Relaxed surfaces of InW8V (R3m)

Miller indices refer to the conventional cell with roughly a = 4.5 Å, c = 27.4 Å. A slab's termination, or an adsorbate's site, needn't be the most stable one. Unless it was free, the lattice is the bulk crystal's, which may come from another functional.

A (10-17) slab (8 In, 8 V and 64 W atoms, net moment 0.6 μB), relaxed in r2SCAN with the first 30 atoms held:
80
Lattice="4.4886 0 0 0 25.8389 0 0 0 25.8127" pbc="T T F"
W 2.244 5.086 10.945
W 0 18.005 10.945
V 0 6.541 11.329
V 2.244 19.461 11.329
In 2.244 8.157 11.556
In 0 21.076 11.556
W 0 9.827 11.729
W 2.244 22.746 11.729
W 2.244 11.301 12.095
W 0 24.22 12.095
W 2.244 0.017 12.302
W 0 12.937 12.302
W 0 1.527 12.633
W 2.244 14.447 12.633
W 2.244 3.096 12.906
W 0 16.015 12.906
W 0 4.673 13.171
W 2.244 17.592 13.171
W 2.244 6.17 13.514
W 0 19.09 13.514
W 0 7.815 13.713
W 2.244 20.734 13.713
V 2.244 9.27 14.097
V 0 22.19 14.097
In 0 10.886 14.324
In 2.244 23.805 14.324
W 2.244 12.556 14.497
W 0 25.475 14.497
W 2.244 1.11 14.864
W 0 14.03 14.864
W 2.244 23.553 7.655
W 0 25.095 7.747
W 2.244 12.295 7.845
W 2.244 0.777 8.072
W 0 13.729 8.106
W 0 2.283 8.298
W 2.244 15.285 8.323
In 2.244 18.371 8.341
In 0 5.45 8.363
V 2.244 3.764 8.608
V 0 16.696 8.62
W 2.244 7.011 9.088
W 0 19.929 9.081
W 2.244 21.418 9.406
W 0 23.029 9.386
W 0 8.483 9.492
W 2.244 10.195 9.545
W 0 11.678 9.832
W 2.244 24.636 9.881
W 0 0.357 10.115
W 2.244 13.301 10.129
W 2.244 1.953 10.439
W 0 14.863 10.44
W 0 3.472 10.715
W 2.244 16.404 10.726
W 0 2.706 15.083
W 2.244 15.629 15.093
W 2.244 4.244 15.378
W 0 17.156 15.372
W 0 5.802 15.678
W 2.244 18.737 15.691
W 0 20.294 15.909
W 2.244 7.405 15.963
W 0 8.854 16.244
W 2.244 10.517 16.302
W 2.244 21.841 16.38
W 0 23.431 16.376
V 0 12.013 16.775
V 2.244 24.932 16.8
W 2.244 2.396 17.197
W 0 15.345 17.198
In 0 0.643 17.45
In 2.244 13.572 17.444
W 0 3.809 17.496
W 2.244 16.783 17.52
W 2.244 5.39 17.713
W 0 18.339 17.744
W 0 6.807 17.975
W 2.244 19.818 18.065
W 0 21.356 18.152

A (10-17) slab (8 In, 8 V and 64 W atoms), relaxed in r2SCAN with the first 32 atoms held:
80
Lattice="4.4886 0 0 0 25.8389 0 0 0 25.548" pbc="T T F"
W 0 3.082 10.68
W 2.244 16.002 10.68
V 2.244 4.538 11.064
V 0 17.457 11.064
In 0 6.154 11.291
In 2.244 19.073 11.291
W 2.244 7.823 11.465
W 0 20.743 11.465
W 0 9.297 11.831
W 2.244 22.217 11.831
W 2.244 10.933 12.037
W 0 23.853 12.037
W 0 12.443 12.369
W 2.244 25.363 12.369
W 0 1.092 12.642
W 2.244 14.012 12.642
W 2.244 2.67 12.906
W 0 15.589 12.906
W 0 4.167 13.25
W 2.244 17.086 13.25
W 2.244 5.811 13.448
W 0 18.731 13.448
V 0 7.267 13.833
V 2.244 20.186 13.833
In 2.244 8.883 14.059
In 0 21.802 14.059
W 0 10.552 14.233
W 2.244 23.472 14.233
W 2.244 12.027 14.599
W 0 24.946 14.599
W 2.244 0.743 14.806
W 0 13.662 14.806
W 0 10.287 7.579
W 2.244 23.207 7.579
W 2.244 11.725 7.84
W 0 24.644 7.84
W 2.244 0.363 8.053
In 2.244 3.451 8.066
W 0 13.282 8.053
In 0 16.371 8.066
V 0 1.771 8.345
V 2.244 14.69 8.345
W 0 5.004 8.827
W 2.244 17.924 8.827
W 2.244 6.47 9.224
W 0 19.389 9.224
W 0 8.194 9.281
W 2.244 21.113 9.281
W 2.244 9.674 9.567
W 0 22.594 9.567
W 0 11.297 9.862
W 2.244 24.217 9.862
W 2.244 12.858 10.174
W 0 25.777 10.174
W 2.244 1.48 10.453
W 0 14.4 10.453
W 0 2.243 15.105
W 2.244 15.162 15.105
W 2.244 3.826 15.426
W 0 16.746 15.426
W 0 5.377 15.644
W 2.244 18.296 15.644
W 2.244 6.924 16.112
W 0 8.507 16.105
W 0 19.843 16.112
W 2.244 21.426 16.105
V 2.244 10.011 16.539
V 0 22.93 16.539
W 0 0.436 16.923
W 2.244 13.356 16.923
In 0 11.589 17.135
In 2.244 24.508 17.135
W 2.244 1.878 17.246
W 0 14.797 17.246
W 0 3.429 17.479
W 2.244 16.349 17.479
W 2.244 4.908 17.8
W 0 17.828 17.8
W 0 6.444 17.886
W 2.244 19.363 17.886

A (02-21) slab (6 In, 6 V and 48 W atoms, net moment 0.2 μB), relaxed in r2SCAN with the first 22 atoms held:
60
Lattice="4.4886 0 0 -2.2443 18.4461 0 0 0 26.1768" pbc="T T F"
W 0 5.988 11.052
In 0 8.771 11.248
W 0 11.644 11.45
W 0 14.343 11.64
V 0 16.96 11.824
W 2.244 1.358 12.025
W 2.244 4.139 12.22
W 2.244 6.927 12.417
W 2.244 9.745 12.615
W 2.244 12.394 12.802
W 2.244 15.075 12.99
In 2.244 17.858 13.186
W 0 2.284 13.389
W 0 4.983 13.579
V 0 7.6 13.763
W 0 10.445 13.963
W 0 13.226 14.159
W 0 16.013 14.355
W 2.244 0.385 14.554
W 2.244 3.034 14.74
W 2.244 5.715 14.929
In 2.244 8.498 15.125
In 2.244 8.829 7.345
W 2.244 11.724 7.778
W 2.244 14.388 7.931
V 2.244 16.998 7.976
W 0 1.706 8.341
W 0 4.39 8.515
W 0 10.025 8.645
W 0 7.106 8.727
W 0 12.617 8.955
In 0 18.168 9.04
W 0 15.294 9.111
W 2.244 2.569 9.48
W 2.244 5.232 9.712
V 2.244 7.829 9.894
W 2.244 10.687 10.098
W 2.244 13.485 10.291
W 2.244 16.281 10.501
W 0 0.648 10.616
W 0 3.321 10.902
W 2.244 11.348 15.336
W 2.244 14.059 15.48
V 2.244 16.702 15.765
W 0 1.096 15.913
W 0 3.875 16.085
W 0 6.685 16.264
W 0 9.487 16.564
W 0 12.148 16.661
W 0 14.813 16.862
W 2.244 2.032 17.334
In 0 17.588 17.313
W 2.244 4.768 17.431
V 2.244 7.406 17.691
W 2.244 10.349 17.674
W 2.244 13.055 17.853
W 2.244 15.726 17.969
W 0 0.428 18.346
W 0 2.968 18.453
W 0 5.628 18.545

A (2 0 -2 11) slab (8 In, 8 V and 64 W atoms, net moment 0.2 μB), relaxed in r2SCAN with the first 31 atoms held:
80
Lattice="4.4886 0 0 -2.2443 23.2751 0 0 0 28.17" pbc="T T F"
In 0 4.727 11.808
W 0 12.969 11.98
W 0 21.292 12.089
W 2.244 6.365 12.178
W 2.244 14.578 12.372
W 2.244 22.817 12.547
W 0 7.785 12.717
V 0 15.978 12.927
W 2.244 1.076 12.997
W 2.244 9.385 13.117
In 2.244 17.555 13.344
W 0 2.522 13.516
W 0 10.844 13.626
W 0 19.192 13.715
W 2.244 4.131 13.909
W 2.244 12.369 14.083
W 2.244 20.613 14.254
V 0 5.531 14.464
W 0 13.904 14.534
W 0 22.212 14.654
In 2.244 7.108 14.881
W 2.244 15.35 15.053
W 0 0.397 15.162
W 0 8.745 15.252
W 0 16.959 15.445
W 2.244 1.922 15.62
W 2.244 10.165 15.79
V 2.244 18.358 16
W 0 3.456 16.07
W 0 11.765 16.19
In 0 19.936 16.417
W 2.244 21.204 7.65
W 0 22.609 7.98
In 2.244 2.456 8.231
W 2.244 7.655 8.217
V 0 0.759 8.37
W 0 9.165 8.507
W 2.244 10.639 9.008
W 0 3.883 9.203
W 2.244 18.945 9.186
W 0 12.103 9.425
W 0 20.411 9.494
W 2.244 5.339 9.698
W 0 6.924 9.891
V 2.244 13.55 9.915
In 0 15.224 9.883
W 2.244 21.983 9.995
W 2.244 0.184 10.425
W 2.244 8.457 10.564
W 2.244 16.746 10.68
W 0 1.769 10.84
W 0 9.974 10.988
W 0 18.151 11.151
V 2.244 3.143 11.278
W 2.244 11.518 11.499
W 2.244 19.8 11.562
W 2.244 4.928 16.604
W 2.244 13.225 16.674
W 2.244 21.57 16.845
W 0 6.551 16.993
W 0 14.733 17.158
W 0 23 17.32
V 2.244 7.955 17.494
W 2.244 16.287 17.638
W 0 1.286 17.748
W 0 17.691 18.089
W 2.244 2.76 18.18
W 2.244 11.148 18.248
In 0 9.379 18.347
W 2.244 19.333 18.353
W 0 4.325 18.682
W 0 12.524 18.723
W 2.244 5.782 18.978
V 0 20.787 18.986
W 2.244 14.075 19.131
W 0 15.453 19.558
W 2.244 0.71 19.796
In 2.244 22.2 19.918
W 0 2.112 20.203
W 2.244 3.549 20.524

A (10-11) slab (6 In, 6 V and 48 W atoms), relaxed in r2SCAN with the first 24 atoms held:
60
Lattice="4.4886 0 0 0 18.5821 0 0 0 25.886" pbc="T T F"
W 2.244 3.352 10.818
W 0 12.643 10.818
In 2.244 0.5 11.219
In 0 9.791 11.219
W 0 7.029 11.608
W 2.244 16.32 11.608
W 0 4.367 11.983
W 2.244 13.658 11.983
W 0 1.738 12.353
W 2.244 11.029 12.353
W 2.244 8.231 12.747
W 0 17.522 12.747
W 2.244 5.464 13.137
W 0 14.755 13.137
W 2.244 2.704 13.526
W 0 11.995 13.526
V 0 9.171 13.924
V 2.244 18.462 13.924
W 0 6.573 14.29
W 2.244 15.864 14.29
W 0 3.894 14.667
W 2.244 13.185 14.667
In 0 1.042 15.068
In 2.244 10.333 15.068
In 0 0.019 7.258
In 2.244 9.31 7.258
W 2.244 6.473 8.02
W 0 15.764 8.02
W 2.244 3.759 8.299
W 0 13.051 8.299
W 2.244 1.163 8.54
W 0 10.454 8.54
W 0 7.657 8.947
W 2.244 16.948 8.947
W 0 4.909 9.277
W 2.244 14.2 9.277
W 0 2.133 9.642
W 2.244 11.424 9.642
V 2.244 8.656 10.052
V 0 17.947 10.052
W 2.244 6.023 10.469
W 0 15.314 10.469
W 2.244 7.578 15.477
W 0 16.869 15.477
W 2.244 4.913 15.79
W 0 14.204 15.79
W 2.244 2.194 16.405
W 0 11.485 16.405
W 0 8.754 16.564
W 2.244 18.045 16.564
W 0 6.044 16.994
W 2.244 15.335 16.994
W 0 3.352 17.261
W 2.244 12.644 17.261
V 0 0.55 17.746
V 2.244 9.841 17.746
W 2.244 7.119 17.946
W 0 16.41 17.946
W 2.244 4.415 18.228
W 0 13.706 18.228

A (2 0 -2 11) slab (8 In, 8 V and 64 W atoms, net moment 0.3 μB), relaxed in r2SCAN with the first 31 atoms held:
80
Lattice="4.4886 0 0 -2.2443 23.2751 0 0 0 28.17" pbc="T T F"
In 0 4.727 11.808
W 0 12.969 11.98
W 0 21.292 12.089
W 2.244 6.365 12.178
W 2.244 14.578 12.372
W 2.244 22.817 12.547
W 0 7.785 12.717
V 0 15.978 12.927
W 2.244 1.076 12.997
W 2.244 9.385 13.117
In 2.244 17.555 13.344
W 0 2.522 13.516
W 0 10.844 13.626
W 0 19.192 13.715
W 2.244 4.131 13.909
W 2.244 12.369 14.083
W 2.244 20.613 14.254
V 0 5.531 14.464
W 0 13.904 14.534
W 0 22.212 14.654
In 2.244 7.108 14.881
W 2.244 15.35 15.053
W 0 0.397 15.162
W 0 8.745 15.252
W 0 16.959 15.445
W 2.244 1.922 15.62
W 2.244 10.165 15.79
V 2.244 18.358 16
W 0 3.456 16.07
W 0 11.765 16.19
In 0 19.936 16.417
W 2.244 21.204 7.652
W 0 22.608 7.978
In 2.244 2.47 8.257
V 0 0.76 8.355
W 2.244 10.777 9.131
W 0 3.899 9.221
W 2.244 18.939 9.191
W 0 12.2 9.497
W 0 20.415 9.494
W 2.244 5.335 9.787
In 0 15.288 9.801
V 2.244 13.604 9.924
W 2.244 21.985 9.994
W 0 7 10.11
W 2.244 0.186 10.423
W 2.244 8.464 10.568
W 2.244 16.734 10.691
W 0 1.775 10.843
W 0 9.95 10.896
W 0 18.149 11.157
V 2.244 3.168 11.302
W 2.244 11.505 11.511
W 2.244 19.803 11.561
W 2.244 4.926 16.601
W 2.244 13.224 16.672
W 2.244 21.581 16.861
W 0 6.537 16.99
W 0 14.728 17.159
W 0 23.007 17.31
V 2.244 7.933 17.503
W 2.244 16.261 17.6
W 0 1.28 17.745
W 0 17.721 18.113
W 2.244 2.752 18.177
In 0 9.407 18.29
W 2.244 11.195 18.257
W 2.244 19.352 18.531
W 0 4.316 18.684
W 0 12.59 18.736
W 2.244 5.764 18.981
V 0 20.787 19.031
W 2.244 14.128 19.214
W 0 15.558 19.668
W 2.244 0.684 19.777
In 2.244 22.174 19.952
W 2.244 17.093 20.066
W 0 2.091 20.198
W 0 18.509 20.433
W 2.244 3.529 20.524

A (01-12) slab (6 In, 6 V and 48 W atoms), relaxed in r2SCAN with the first 20 atoms held:
60
Lattice="4.4886 0 0 0 19.1166 0 0 0 25.2219" pbc="T T F"
W 0 3.731 11.125
In 2.244 8.464 11.112
W 0 13.289 11.125
In 2.244 18.022 11.112
W 2.244 1.677 11.892
W 0 6.42 11.882
W 2.244 11.236 11.892
W 0 15.978 11.882
W 2.244 4.281 12.626
W 0 9.14 12.648
W 2.244 13.84 12.626
W 0 18.698 12.648
V 2.244 6.807 13.337
V 2.244 16.365 13.337
W 0 2.137 13.368
W 0 11.695 13.368
W 0 4.724 14.097
W 2.244 9.551 14.11
W 0 14.283 14.097
W 2.244 19.11 14.11
In 0 9.346 7.338
In 0 18.905 7.338
W 2.244 4.879 7.603
W 2.244 14.437 7.603
W 0 2.583 8.29
W 2.244 7.339 8.315
W 0 12.142 8.29
W 2.244 16.897 8.315
W 2.244 0.684 8.811
W 2.244 10.242 8.811
W 0 5.274 8.893
W 0 14.832 8.893
W 2.244 3.187 9.614
V 0 7.81 9.613
W 2.244 12.745 9.614
V 0 17.368 9.613
W 0 1.043 10.377
W 2.244 5.786 10.413
W 0 10.602 10.377
W 2.244 15.344 10.413
In 0 7.423 14.84
In 0 16.981 14.84
W 2.244 2.656 14.851
W 2.244 12.214 14.851
W 2.244 5.359 15.601
W 2.244 14.917 15.601
W 0 0.62 15.729
W 0 10.178 15.729
W 0 3.264 16.369
W 2.244 8.079 16.448
W 0 12.822 16.369
W 2.244 17.637 16.448
W 2.244 1.231 17.015
W 2.244 10.789 17.015
V 0 5.872 17.123
V 0 15.43 17.123
W 2.244 3.827 17.62
W 2.244 13.385 17.62
W 0 8.537 17.67
W 0 18.095 17.67

A (0 2 -2 13) slab (8 In, 8 V and 64 W atoms, net moment 2.2 μB), relaxed in r2SCAN with the first 31 atoms held:
80
Lattice="4.4886 0 0 2.2443 24.9463 0 0 0 27.208" pbc="T T F"
In 2.244 19.666 11.428
W 2.244 8.417 11.671
W 4.489 21.913 11.728
W 4.489 10.629 11.939
W 2.244 24.161 12.03
W 2.244 12.808 12.177
W 2.244 1.464 12.332
W 4.489 14.983 12.411
W 4.489 3.708 12.63
V 2.244 17.184 12.67
In 2.244 5.88 12.862
W 4.489 19.578 13.104
W 4.489 8.127 13.162
W 2.244 21.79 13.373
W 2.244 10.376 13.464
W 4.489 23.969 13.611
W 4.489 1.197 13.845
W 4.489 12.625 13.766
V 2.244 3.399 14.104
W 2.244 14.869 14.064
In 4.489 17.041 14.295
W 4.489 5.792 14.538
W 2.244 19.288 14.595
W 2.244 8.004 14.806
W 4.489 21.536 14.897
W 4.489 10.183 15.044
W 2.244 23.785 15.199
W 2.244 12.358 15.279
W 2.244 1.084 15.498
V 4.489 14.56 15.537
In 4.489 3.255 15.729
W 2.244 0.174 7.464
W 4.489 1.799 7.711
W 4.489 17.883 8.258
In 4.489 22.254 8.263
W 2.244 20.031 8.567
W 4.489 11.361 8.875
W 2.244 24.521 8.878
W 2.244 1.86 9.203
W 2.244 13.009 9.161
W 4.489 15.574 9.388
W 4.489 3.907 9.515
W 2.244 17.613 9.536
In 4.489 8.537 9.725
V 4.489 19.814 9.782
W 2.244 6.351 9.983
W 2.244 22.159 10.195
W 2.244 10.761 10.303
W 4.489 24.383 10.463
W 4.489 13.044 10.638
W 4.489 1.661 10.744
W 2.244 3.91 10.917
W 2.244 15.248 10.869
V 4.489 6.08 11.188
W 4.489 17.463 11.251
W 2.244 5.515 16.002
W 2.244 16.936 16.026
W 4.489 19.142 16.2
W 4.489 7.749 16.364
W 2.244 21.353 16.455
W 2.244 9.959 16.616
W 4.489 23.578 16.741
W 4.489 12.2 16.897
V 4.489 0.825 17.014
W 2.244 3.147 17.432
In 2.244 14.425 17.371
W 4.489 16.833 17.449
W 4.489 5.327 17.748
W 2.244 7.394 17.818
W 2.244 18.922 17.781
W 4.489 9.899 17.982
W 4.489 21.121 18.003
W 2.244 23.416 18.33
V 2.244 11.731 18.384
W 4.489 2.857 18.696
In 2.244 0.658 18.877
W 2.244 5.172 19.028
W 4.489 18.757 19.122
W 2.244 21.131 19.4
V 4.489 22.861 19.78

A (02-27) slab (6 In, 6 V and 48 W atoms, net moment 2.4 μB), relaxed in r2SCAN with the first 25 atoms held:
60
Lattice="4.4886 0 0 2.2443 20.5146 0 0 0 26.5627" pbc="T T F"
W 4.489 2.065 11.217
In 2.244 11.079 11.327
V 4.489 20.16 11.469
W 4.489 8.929 11.712
W 2.244 17.974 11.836
W 2.244 6.69 12.053
W 4.489 15.821 12.219
W 4.489 4.447 12.391
W 2.244 13.662 12.6
W 2.244 2.203 12.73
W 4.489 11.463 12.961
In 2.244 20.477 13.07
V 2.244 9.044 13.213
W 4.489 18.327 13.455
W 4.489 6.858 13.58
W 2.244 16.088 13.796
W 2.244 4.704 13.963
W 4.489 13.845 14.135
W 4.489 2.545 14.343
W 2.244 11.601 14.473
W 2.244 0.347 14.704
In 4.489 9.36 14.813
V 2.244 18.442 14.956
W 2.244 7.21 15.198
W 4.489 16.256 15.323
W 4.489 5.694 7.521
W 2.244 4.087 7.745
W 4.489 8.183 8.683
W 2.244 6.201 8.942
W 4.489 3.913 9.27
W 4.489 15.115 9.256
In 2.244 1.579 9.367
W 2.244 13.415 9.504
V 4.489 10.657 9.67
W 2.244 8.589 10.08
W 2.244 20.068 10.22
W 4.489 17.624 10.427
W 4.489 6.412 10.48
W 2.244 15.562 10.665
W 2.244 4.224 10.836
W 4.489 13.31 10.99
W 4.489 4.984 15.497
W 2.244 14.077 15.672
W 2.244 2.789 15.88
W 4.489 0.634 16.1
W 4.489 11.907 16.064
W 2.244 9.708 16.502
In 4.489 18.84 16.726
V 4.488 7.307 16.762
W 2.244 16.548 16.899
W 2.244 5.193 17.066
W 4.489 14.317 17.226
W 4.489 3.144 17.303
W 2.244 12.106 17.609
W 4.488 9.999 17.905
W 4.489 5.555 18.39
V 4.488 16.544 18.43
In 2.244 7.724 18.546
W 2.244 14.458 18.605
W 4.488 12.451 18.962

A (01-18) slab (8 In, 8 V and 64 W atoms), relaxed in r2SCAN with the first 32 atoms held:
80
Lattice="4.4886 0 0 0 27.7198 0 0 0 24.5284" pbc="T T F"
W 0 5.467 10.507
W 0 12.372 10.479
W 0 19.327 10.507
W 0 26.232 10.479
In 2.244 0.648 10.934
In 2.244 14.508 10.934
W 2.244 7.61 10.97
W 2.244 21.47 10.97
W 0 9.749 11.428
W 0 23.609 11.428
W 0 2.852 11.465
W 0 16.712 11.465
V 2.244 11.912 11.913
V 2.244 25.772 11.913
W 2.244 5.057 11.998
W 2.244 18.917 11.998
W 0 7.263 12.531
W 0 21.123 12.531
W 0 0.388 12.592
W 0 14.248 12.592
W 2.244 2.56 13.088
W 2.244 9.465 13.059
W 2.244 16.42 13.088
W 2.244 23.325 13.059
W 0 4.703 13.55
In 0 11.601 13.514
W 0 18.563 13.55
In 0 25.461 13.514
W 2.244 6.842 14.008
W 2.244 13.805 14.045
W 2.244 20.702 14.008
W 2.244 27.665 14.045
W 0 6.507 7.542
W 0 20.367 7.542
W 0 13.101 7.574
W 0 26.961 7.574
W 2.244 8.118 7.991
W 2.244 21.978 7.991
W 2.244 1.333 8.116
In 0 3.588 8.07
W 2.244 15.193 8.116
In 0 17.448 8.07
W 0 10.674 8.474
W 0 24.534 8.474
W 2.244 12.687 8.824
W 2.244 26.547 8.824
W 2.244 5.763 8.9
W 2.244 19.623 8.9
V 0 0.985 9.303
V 0 14.845 9.303
W 0 8.01 9.461
W 0 21.869 9.461
W 2.244 10.182 9.913
W 2.244 24.042 9.913
W 2.244 3.265 9.971
W 2.244 17.125 9.971
V 0 9.034 14.536
V 0 22.893 14.536
W 0 2.136 14.61
W 0 15.996 14.61
W 2.244 4.312 15.086
W 2.244 18.172 15.086
W 2.244 11.306 15.203
W 2.244 25.166 15.203
W 0 6.519 15.607
W 0 20.378 15.607
W 0 13.437 15.744
W 0 27.297 15.744
W 2.244 1.629 16.026
W 2.244 15.489 16.026
In 2.244 8.656 16.341
In 2.244 22.516 16.341
W 0 4.115 16.44
W 0 10.871 16.425
W 0 17.975 16.44
W 0 24.731 16.425
V 2.244 5.868 17.044
W 2.244 13.149 17.003
V 2.244 19.728 17.044
W 2.244 27.009 17.003

A (20-25) slab (6 In, 6 V and 48 W atoms, net moment 0.3 μB), relaxed in r2SCAN with the first 25 atoms held:
60
Lattice="4.4886 0 0 -2.2443 19.5078 0 0 0 27.5233" pbc="T T F"
In 2.244 1.251 11.943
W 0 5.193 11.929
W 2.244 9.132 11.916
W 0 12.975 11.937
W 2.244 16.919 11.922
W 0 2.688 12.811
W 2.244 6.496 12.844
W 2.244 14.367 12.82
V 0 10.285 12.884
W 0 18.127 12.87
W 0 0.023 13.749
W 2.244 3.866 13.77
W 0 7.81 13.755
In 2.244 11.65 13.777
W 0 15.592 13.763
W 0 13.088 14.644
V 2.244 1.176 14.717
W 0 5.258 14.653
W 2.244 9.019 14.703
W 2.244 16.895 14.677
In 0 2.542 15.61
W 2.244 6.484 15.596
W 0 10.423 15.583
W 2.244 14.266 15.603
W 0 18.21 15.588
W 2.244 6.533 7.689
In 2.244 19.499 8.163
W 2.244 3.905 8.446
W 0 7.768 8.467
W 2.244 1.393 9.172
W 0 5.201 9.203
V 2.244 9.013 9.317
W 2.244 16.857 9.448
In 0 10.678 9.692
W 0 2.54 10.063
W 0 18.216 10.126
W 2.244 6.521 10.163
W 2.244 14.258 10.278
W 2.244 3.958 10.978
W 0 7.8 11.04
W 2.244 11.729 11.024
W 0 15.589 10.997
V 2.244 19.425 11.024
W 0 7.822 16.51
V 2.244 11.624 16.511
W 0 15.598 16.489
W 2.244 19.428 16.547
W 2.244 3.934 16.698
W 2.244 9.088 17.244
W 0 5.235 17.318
W 2.244 1.291 17.389
W 2.244 16.865 17.359
In 0 12.635 17.809
W 2.244 6.472 18.061
W 2.244 14.385 18.22
V 0 2.56 18.335
W 0 18.191 18.332
W 0 15.604 19.064
W 2.244 19.446 19.052
W 2.244 16.869 19.846
